Relaxed structures from a DFT study of As on Ge's site at the 30° Shockley partial in Ge (Fd-3m)

They can include metastable forms and reference structures, such as a clean host or a free molecule. Learned potentials proposed many of the starting structures, and made any amorphous part.

The defect in the dipole's cell (AsGe575, charge -1), relaxed in r2SCAN:
576
Lattice="21.4749 -19.7064 0.976 20.3655 19.7064 -0.8394 0 0 16.0607" pbc="T T T"
Ge 12.512 9.431 -0.337
Ge 28.777 10.235 -0.269
Ge 17.22 6.149 -0.162
Ge 26.496 6.959 -0.183
Ge 19.523 9.419 -0.15
Ge 26.472 9.408 -0.196
Ge 14.852 10.244 -0.218
Ge 14.875 12.715 -0.195
Ge 17.275 3.69 -0.092
Ge 24.246 3.683 -0.072
Ge 24.189 6.137 -0.131
Ge 19.543 6.961 -0.133
Ge 21.843 10.236 -0.145
Ge 21.851 12.694 -0.117
Ge 17.216 13.524 -0.125
Ge 24.167 13.513 -0.144
Ge 24.206 15.97 -0.079
Ge 21.943 2.861 -0.048
Ge 17.274 15.987 -0.045
Ge 19.617 16.811 -0.024
Ge 19.749 -0.415 0.092
Ge 15.195 0.405 0.076
Ge 22.05 0.405 0.076
Ge 12.933 -0.431 0.155
Ge 12.969 -2.904 0.286
Ge 26.888 -2.851 0.272
Ge 29.333 -6.938 0.423
Ge 10.747 -6.308 0.459
Ge 31.67 -6.08 0.525
Ge 10.741 -3.901 0.458
Ge 31.677 -3.583 0.458
Ge 8.412 -7.036 0.589
Ge 6.142 -2.893 0.7
Ge 34.058 -2.836 0.852
Ge 6.209 -0.407 0.871
As 32.195 0.612 0.873
Ge 3.955 0.43 0.969
Ge 41.274 -0.422 1.122
Ge 38.978 0.413 1.19
Ge 4.234 2.889 1.199
Ge 34.369 -0.387 1.255
Ge 6.603 3.69 1.278
Ge 6.648 6.158 1.366
Ge 34.581 3.745 1.46
Ge 34.574 6.188 1.522
Ge 32.285 2.94 1.627
Ge 8.996 6.946 1.578
Ge 11.343 10.28 1.641
Ge 13.71 6.141 1.747
Ge 29.972 6.974 1.703
Ge 29.95 9.422 1.713
Ge 9.601 -0.654 1.793
Ge 11.434 2.812 1.753
Ge 13.753 3.674 1.832
Ge 27.669 6.146 1.813
Ge 16.038 6.965 1.828
Ge 16.025 9.429 1.805
Ge 25.313 10.225 1.82
Ge 25.313 12.675 1.843
Ge 18.456 2.863 1.94
Ge 25.424 2.863 1.936
Ge 20.769 3.681 1.946
Ge 27.72 3.694 1.865
Ge 20.711 6.138 1.884
Ge 23.024 6.955 1.874
Ge 23 9.409 1.858
Ge 18.356 10.24 1.853
Ge 18.373 12.701 1.882
Ge 20.7 13.519 1.9
Ge 30.246 -0.352 2.02
Ge 20.753 15.978 1.973
Ge 23.077 16.806 1.953
Ge 16.285 -0.421 2.135
Ge 23.258 -0.416 2.08
Ge 11.748 0.384 2.134
Ge 18.584 0.408 2.094
Ge 25.562 0.408 2.052
Ge 18.755 -16.818 2.19
Ge 21.081 -15.988 2.17
Ge 21.135 -13.528 2.245
Ge 21.067 -3.691 2.21
Ge 16.419 -2.878 2.225
Ge 23.38 -2.871 2.217
Ge 16.519 -12.701 2.295
Ge 23.463 -12.705 2.261
Ge 16.52 -10.249 2.326
Ge 23.483 -10.241 2.294
Ge 18.831 -9.426 2.289
Ge 25.814 -9.421 2.343
Ge 18.81 -6.97 2.277
Ge 25.808 -6.953 2.323
Ge 14.171 -6.171 2.345
Ge 21.123 -6.148 2.268
Ge 14.128 -3.716 2.291
Ge 28.11 -3.648 2.319
Ge 28.141 -6.122 2.402
Ge 9.582 -3.012 2.431
Ge 30.452 -2.798 2.407
Ge 30.491 -10.273 2.51
Ge 11.895 -9.47 2.455
Ge 11.881 -7.03 2.479
Ge 32.835 -6.939 2.577
Ge 7.254 -6.219 2.61
Ge 7.277 -3.78 2.652
Ge 35.184 -6.153 2.777
Ge 7.579 0.376 2.798
Ge 35.224 -3.685 2.868
Ge 37.588 -2.885 2.944
Ge 2.845 -0.428 2.968
Ge 0.567 0.417 3.025
Ge 37.778 -0.416 3.178
Ge 35.493 0.45 3.301
Ge 7.801 2.825 3.268
Ge 35.665 2.916 3.462
Ge 10.175 6.085 3.623
Ge 33.432 6.98 3.562
Ge 10.171 3.587 3.685
Ge 31.169 3.681 3.718
Ge 31.137 6.139 3.682
Ge 12.509 6.945 3.725
Ge 12.512 9.431 3.679
Ge 28.786 10.236 3.732
Ge 26.505 6.96 3.827
Ge 26.478 9.412 3.816
Ge 14.848 10.251 3.8
Ge 14.867 12.725 3.826
Ge 14.948 2.856 3.884
Ge 28.873 2.886 3.879
Ge 17.27 3.682 3.925
Ge 24.255 3.683 3.937
Ge 17.215 6.142 3.853
Ge 24.197 6.138 3.879
Ge 19.539 6.958 3.882
Ge 19.522 9.417 3.863
Ge 21.844 10.235 3.868
Ge 21.858 12.695 3.895
Ge 17.21 13.525 3.889
Ge 24.178 13.514 3.868
Ge 24.226 15.973 3.931
Ge 29.058 0.442 4.035
Ge 21.95 2.861 3.963
Ge 17.264 15.986 3.971
Ge 19.604 16.81 3.992
Ge 19.787 -0.416 4.092
Ge 26.755 -0.408 4.07
Ge 15.073 0.402 4.122
Ge 22.083 0.406 4.071
Ge 22.222 -16.817 4.166
Ge 17.619 -15.984 4.224
Ge 24.56 -15.985 4.191
Ge 17.591 -3.701 4.232
Ge 24.569 -3.687 4.245
Ge 19.893 -2.872 4.206
Ge 12.767 -0.456 4.231
Ge 17.66 -13.527 4.291
Ge 24.619 -13.524 4.271
Ge 19.978 -12.704 4.262
Ge 26.958 -12.711 4.338
Ge 19.991 -10.245 4.294
Ge 15.361 -9.439 4.347
Ge 22.311 -9.425 4.298
Ge 15.341 -6.986 4.339
Ge 22.295 -6.965 4.283
Ge 17.646 -6.157 4.286
Ge 24.618 -6.147 4.314
Ge 12.971 -2.905 4.307
Ge 26.89 -2.86 4.29
Ge 13.062 -10.289 4.427
Ge 26.985 -10.241 4.365
Ge 29.331 -6.939 4.443
Ge 29.323 -9.424 4.488
Ge 10.7 -6.177 4.482
Ge 31.665 -6.079 4.546
Ge 10.684 -3.714 4.489
Ge 31.685 -3.585 4.499
Ge 8.405 -7.023 4.598
Ge 6.186 -2.926 4.705
Ge 6.403 -0.458 4.82
Ge 34.062 -2.813 4.867
Ge 4.103 0.408 4.936
Ge 41.231 -0.423 5.139
Ge 34.23 -0.359 5.242
Ge 38.947 0.414 5.206
Ge 4.256 2.878 5.202
Ge 6.616 3.682 5.274
Ge 6.657 6.153 5.37
Ge 34.541 3.759 5.509
Ge 34.577 6.195 5.558
Ge 9.002 6.946 5.588
Ge 32.28 2.867 5.731
Ge 29.97 6.973 5.704
Ge 29.949 9.419 5.713
Ge 11.345 10.283 5.657
Ge 11.403 2.794 5.782
Ge 13.699 6.129 5.766
Ge 27.666 6.147 5.828
Ge 16.031 6.956 5.843
Ge 16.023 9.423 5.817
Ge 25.312 10.221 5.833
Ge 13.736 3.656 5.852
Ge 27.712 3.695 5.891
Ge 20.713 6.138 5.895
Ge 23.027 6.953 5.884
Ge 23 9.407 5.871
Ge 18.356 10.236 5.866
Ge 18.375 12.699 5.892
Ge 25.308 12.671 5.863
Ge 20.704 13.519 5.909
Ge 18.462 2.864 5.951
Ge 25.418 2.863 5.951
Ge 20.773 3.681 5.956
Ge 20.76 15.978 5.978
Ge 23.086 16.81 5.958
Ge 16.321 -0.423 6.1
Ge 23.247 -0.417 6.094
Ge 30.22 -0.344 6.077
Ge 18.609 0.408 6.075
Ge 25.549 0.407 6.061
Ge 18.75 -16.82 6.21
Ge 21.075 -15.987 6.187
Ge 21.066 -3.691 6.226
Ge 16.424 -2.88 6.231
Ge 23.378 -2.872 6.232
Ge 21.129 -13.528 6.261
Ge 16.519 -12.696 6.319
Ge 23.455 -12.704 6.278
Ge 16.521 -10.246 6.346
Ge 23.477 -10.243 6.31
Ge 18.832 -9.423 6.307
Ge 18.809 -6.968 6.297
Ge 25.799 -6.963 6.339
Ge 21.122 -6.148 6.285
Ge 14.133 -3.72 6.31
Ge 28.095 -3.669 6.337
Ge 11.576 0.357 6.255
Ge 11.896 -9.477 6.438
Ge 25.806 -9.427 6.36
Ge 11.885 -7.038 6.438
Ge 14.176 -6.175 6.351
Ge 28.127 -6.136 6.421
Ge 30.409 -2.791 6.42
Ge 30.493 -10.272 6.524
Ge 32.836 -6.936 6.594
Ge 7.247 -6.225 6.63
Ge 9.55 -3.001 6.58
Ge 32.409 0.579 6.594
Ge 7.255 -3.788 6.7
Ge 35.18 -6.133 6.801
Ge 35.217 -3.658 6.886
Ge 2.894 -0.421 6.924
Ge 7.399 0.415 6.919
Ge 37.594 -2.88 6.965
Ge 0.604 0.416 6.993
Ge 37.815 -0.418 7.218
Ge 9.532 -0.649 7.254
Ge 35.517 0.404 7.272
Ge 7.766 2.849 7.301
Ge 35.665 2.879 7.465
Ge 10.166 6.09 7.642
Ge 33.417 7.013 7.584
Ge 10.155 3.595 7.706
Ge 31.127 3.78 7.707
Ge 31.105 6.214 7.724
Ge 12.505 6.946 7.742
Ge 12.513 9.43 7.692
Ge 28.778 10.232 7.734
Ge 26.497 6.959 7.84
Ge 26.472 9.407 7.829
Ge 14.852 10.246 7.811
Ge 14.875 12.719 7.831
Ge 14.963 2.854 7.896
Ge 28.865 2.886 7.903
Ge 17.277 3.688 7.936
Ge 17.222 6.147 7.866
Ge 24.191 6.135 7.892
Ge 19.544 6.96 7.895
Ge 19.524 9.418 7.877
Ge 21.845 10.235 7.882
Ge 21.852 12.693 7.91
Ge 17.22 13.52 7.903
Ge 24.168 13.513 7.883
Ge 24.207 15.97 7.948
Ge 28.955 0.423 8.015
Ge 21.942 2.86 7.978
Ge 24.246 3.68 7.952
Ge 17.28 15.98 7.977
Ge 19.623 16.809 8.004
Ge 19.754 -0.416 8.111
Ge 26.681 -0.411 8.107
Ge 15.196 0.405 8.103
Ge 22.056 0.404 8.086
Ge 22.232 -16.818 8.172
Ge 17.611 -15.991 8.242
Ge 24.571 -15.99 8.194
Ge 17.586 -3.694 8.248
Ge 19.889 -2.871 8.221
Ge 12.933 -0.432 8.183
Ge 17.661 -13.533 8.308
Ge 24.624 -13.528 8.278
Ge 19.977 -12.708 8.279
Ge 26.964 -12.721 8.348
Ge 19.991 -10.249 8.309
Ge 22.31 -9.427 8.314
Ge 22.292 -6.969 8.3
Ge 24.613 -6.152 8.33
Ge 17.638 -6.15 8.303
Ge 24.56 -3.693 8.263
Ge 12.969 -2.904 8.314
Ge 26.876 -2.863 8.304
Ge 13.048 -10.249 8.449
Ge 26.985 -10.249 8.378
Ge 15.358 -9.43 8.364
Ge 15.333 -6.98 8.357
Ge 29.322 -9.429 8.503
Ge 29.326 -6.945 8.458
Ge 10.747 -6.309 8.486
Ge 10.741 -3.901 8.486
Ge 31.657 -3.585 8.498
Ge 8.412 -7.038 8.603
Ge 31.659 -6.08 8.559
Ge 6.143 -2.893 8.726
Ge 34.023 -2.8 8.885
Ge 6.207 -0.408 8.897
Ge 3.953 0.43 8.994
Ge 41.313 -0.426 9.143
Ge 39.035 0.413 9.2
Ge 4.235 2.888 9.227
Ge 34.239 -0.337 9.282
Ge 6.604 3.689 9.308
Ge 6.648 6.157 9.396
Ge 34.56 3.748 9.509
Ge 34.579 6.189 9.56
Ge 8.997 6.945 9.609
Ge 32.24 3.011 9.731
Ge 29.937 7.042 9.723
Ge 29.932 9.47 9.736
Ge 11.346 10.279 9.671
Ge 9.599 -0.655 9.821
Ge 11.434 2.811 9.782
Ge 13.711 6.14 9.776
Ge 27.656 6.158 9.846
Ge 16.028 9.428 9.832
Ge 25.313 10.226 9.847
Ge 13.754 3.673 9.862
Ge 27.7 3.703 9.905
Ge 20.712 6.138 9.912
Ge 16.04 6.963 9.857
Ge 23.026 6.954 9.9
Ge 23.001 9.409 9.886
Ge 18.359 10.237 9.882
Ge 18.377 12.698 9.91
Ge 25.312 12.676 9.871
Ge 20.704 13.517 9.929
Ge 18.457 2.864 9.969
Ge 25.407 2.87 9.97
Ge 20.769 3.681 9.974
Ge 20.758 15.975 10.001
Ge 23.081 16.805 9.982
Ge 23.217 -0.418 10.111
Ge 30.075 -0.38 10.065
Ge 18.588 0.409 10.118
Ge 25.5 0.413 10.085
Ge 18.769 -16.82 10.217
Ge 21.088 -15.987 10.198
Ge 21.062 -3.692 10.241
Ge 23.372 -2.872 10.248
Ge 16.289 -0.419 10.162
Ge 11.747 0.383 10.162
Ge 21.138 -13.528 10.274
Ge 16.518 -12.694 10.329
Ge 23.464 -12.708 10.291
Ge 23.479 -10.246 10.324
Ge 18.832 -9.424 10.32
Ge 18.809 -6.969 10.308
Ge 21.12 -6.149 10.299
Ge 14.129 -3.712 10.32
Ge 16.421 -2.876 10.254
Ge 16.521 -10.244 10.359
Ge 25.808 -9.43 10.374
Ge 25.796 -6.966 10.354
Ge 14.172 -6.166 10.375
Ge 28.124 -6.14 10.436
Ge 28.08 -3.673 10.354
Ge 30.399 -2.807 10.434
Ge 32.235 0.655 10.379
Ge 30.492 -10.274 10.541
Ge 11.892 -9.46 10.487
Ge 11.881 -7.022 10.509
Ge 9.582 -3.012 10.46
Ge 32.84 -6.939 10.601
Ge 7.255 -6.221 10.631
Ge 7.277 -3.781 10.677
Ge 35.188 -6.143 10.801
Ge 7.575 0.374 10.828
Ge 35.228 -3.672 10.874
Ge 37.606 -2.888 10.966
Ge 2.856 -0.428 11
Ge 0.582 0.417 11.056
Ge 37.887 -0.429 11.186
Ge 35.616 0.388 11.251
Ge 7.8 2.824 11.299
Ge 35.691 2.871 11.467
Ge 33.427 7.002 11.59
Ge 10.172 3.586 11.715
Ge 31.103 3.884 11.722
Ge 10.175 6.083 11.653
Ge 31.086 6.29 11.721
Ge 12.514 9.429 11.707
Ge 12.51 6.943 11.755
Ge 26.472 9.421 11.848
Ge 14.851 10.249 11.826
Ge 28.775 10.261 11.765
Ge 14.873 12.722 11.846
Ge 14.949 2.856 11.915
Ge 28.869 2.891 11.904
Ge 17.217 6.142 11.883
Ge 24.19 6.143 11.912
Ge 19.541 6.957 11.913
Ge 26.495 6.97 11.859
Ge 19.524 9.417 11.894
Ge 21.846 10.234 11.899
Ge 21.86 12.694 11.926
Ge 17.216 13.52 11.919
Ge 24.18 13.513 11.899
Ge 21.943 2.864 11.997
Ge 17.271 3.681 11.955
Ge 24.244 3.688 11.972
Ge 17.273 15.98 11.994
Ge 24.227 15.973 11.962
Ge 19.612 16.808 12.021
Ge 19.776 -0.414 12.127
Ge 26.636 -0.407 12.12
Ge 22.066 0.409 12.109
Ge 28.906 0.419 12.055
Ge 22.229 -16.816 12.194
Ge 17.627 -15.986 12.246
Ge 24.565 -15.985 12.221
Ge 19.892 -2.87 12.238
Ge 15.077 0.403 12.151
Ge 17.667 -13.529 12.316
Ge 24.622 -13.523 12.302
Ge 19.982 -12.705 12.29
Ge 19.991 -10.246 12.324
Ge 22.311 -9.426 12.328
Ge 22.29 -6.968 12.315
Ge 17.647 -6.152 12.317
Ge 24.611 -6.151 12.345
Ge 17.591 -3.698 12.263
Ge 24.556 -3.693 12.279
Ge 12.972 -2.902 12.337
Ge 26.869 -2.857 12.321
Ge 12.769 -0.455 12.261
Ge 26.961 -12.711 12.369
Ge 26.986 -10.24 12.395
Ge 15.364 -9.426 12.376
Ge 15.343 -6.976 12.37
Ge 13.066 -10.272 12.458
Ge 29.325 -9.424 12.519
Ge 29.333 -6.939 12.471
Ge 10.698 -6.172 12.513
Ge 10.684 -3.71 12.519
Ge 31.682 -3.585 12.507
Ge 8.399 -7.006 12.631
Ge 31.671 -6.08 12.568
Ge 6.188 -2.931 12.736
Ge 34.076 -2.838 12.889
Ge 6.403 -0.462 12.854
Ge 4.102 0.406 12.973
Ge 32.291 0.649 12.96
Ge 41.259 -0.426 13.177
Ge 38.985 0.416 13.233
Ge 4.256 2.877 13.234
Ge 34.446 -0.403 13.257
Ge 6.617 3.681 13.305
Ge 6.657 6.153 13.402
Ge 34.582 3.766 13.498
Ge 32.28 3.001 13.643
Ge 34.589 6.204 13.573
Ge 9.002 6.944 13.619
Ge 11.346 10.28 13.685
Ge 11.404 2.793 13.813
Ge 13.7 6.128 13.797
Ge 29.937 7.04 13.752
Ge 16.024 9.423 13.847
Ge 29.933 9.469 13.759
Ge 13.736 3.655 13.883
Ge 27.706 3.702 13.909
Ge 20.712 6.139 13.929
Ge 27.655 6.157 13.86
Ge 16.032 6.956 13.873
Ge 23.025 6.955 13.92
Ge 22.999 9.409 13.905
Ge 18.356 10.236 13.898
Ge 25.311 10.224 13.869
Ge 18.376 12.699 13.926
Ge 25.307 12.673 13.897
Ge 20.704 13.518 13.942
Ge 30.255 -0.341 13.999
Ge 18.46 2.865 13.984
Ge 25.411 2.871 13.986
Ge 20.77 3.683 13.992
Ge 20.759 15.978 14.012
Ge 23.086 16.809 13.991
Ge 16.32 -0.421 14.134
Ge 23.215 -0.416 14.143
Ge 18.607 0.41 14.113
Ge 25.501 0.415 14.117
Ge 18.763 -16.817 14.232
Ge 21.085 -15.983 14.216
Ge 21.135 -13.525 14.29
Ge 16.528 -12.688 14.339
Ge 23.461 -12.7 14.309
Ge 23.481 -10.238 14.34
Ge 18.835 -9.42 14.337
Ge 18.809 -6.966 14.328
Ge 21.121 -6.147 14.317
Ge 14.133 -3.716 14.342
Ge 21.064 -3.691 14.259
Ge 16.424 -2.878 14.262
Ge 23.374 -2.87 14.267
Ge 11.577 0.357 14.286
Ge 16.525 -10.238 14.373
Ge 25.812 -9.421 14.39
Ge 25.806 -6.954 14.368
Ge 14.177 -6.169 14.382
Ge 28.137 -6.122 14.446
Ge 28.103 -3.649 14.363
Ge 30.435 -2.783 14.433
Ge 11.894 -9.466 14.469
Ge 11.885 -7.03 14.47
Ge 30.494 -10.274 14.554
Ge 32.84 -6.939 14.618
Ge 9.55 -3.001 14.612
Ge 7.247 -6.225 14.671
Ge 7.255 -3.788 14.737
Ge 35.188 -6.153 14.826
Ge 35.233 -3.684 14.908
Ge 37.6 -2.889 14.987
Ge 2.892 -0.421 14.967
Ge 0.6 0.416 15.041
Ge 7.4 0.413 14.952
Ge 37.824 -0.424 15.222
Ge 9.534 -0.649 15.287
Ge 35.547 0.415 15.318
Ge 7.766 2.848 15.332
Ge 35.679 2.888 15.474
Ge 33.426 7.014 15.6
Ge 10.154 3.594 15.737
Ge 31.145 3.774 15.711
Ge 10.166 6.089 15.673
Ge 31.116 6.212 15.712
Ge 12.504 6.946 15.772
Ge 14.962 2.855 15.928
Ge 28.879 2.889 15.91
Ge 29.036 0.431 16.03
Ge 26.729 -0.4 16.106
Ge 22.231 -16.817 16.206
Ge 24.571 -15.989 16.226
Ge 17.625 -15.986 16.262
Ge 17.663 -13.528 16.332
Ge 24.625 -13.526 16.31
Ge 19.981 -12.705 16.308
Ge 19.993 -10.246 16.339
Ge 22.313 -9.424 16.345
Ge 22.298 -6.964 16.33
Ge 17.638 -6.149 16.334
Ge 17.585 -3.693 16.28
Ge 24.569 -3.686 16.293
Ge 19.887 -2.871 16.254
Ge 26.965 -12.718 16.38
Ge 26.988 -10.244 16.408
Ge 15.36 -9.429 16.392
Ge 15.333 -6.979 16.388
Ge 24.62 -6.145 16.359
Ge 13.051 -10.248 16.473
Ge 29.325 -9.424 16.532
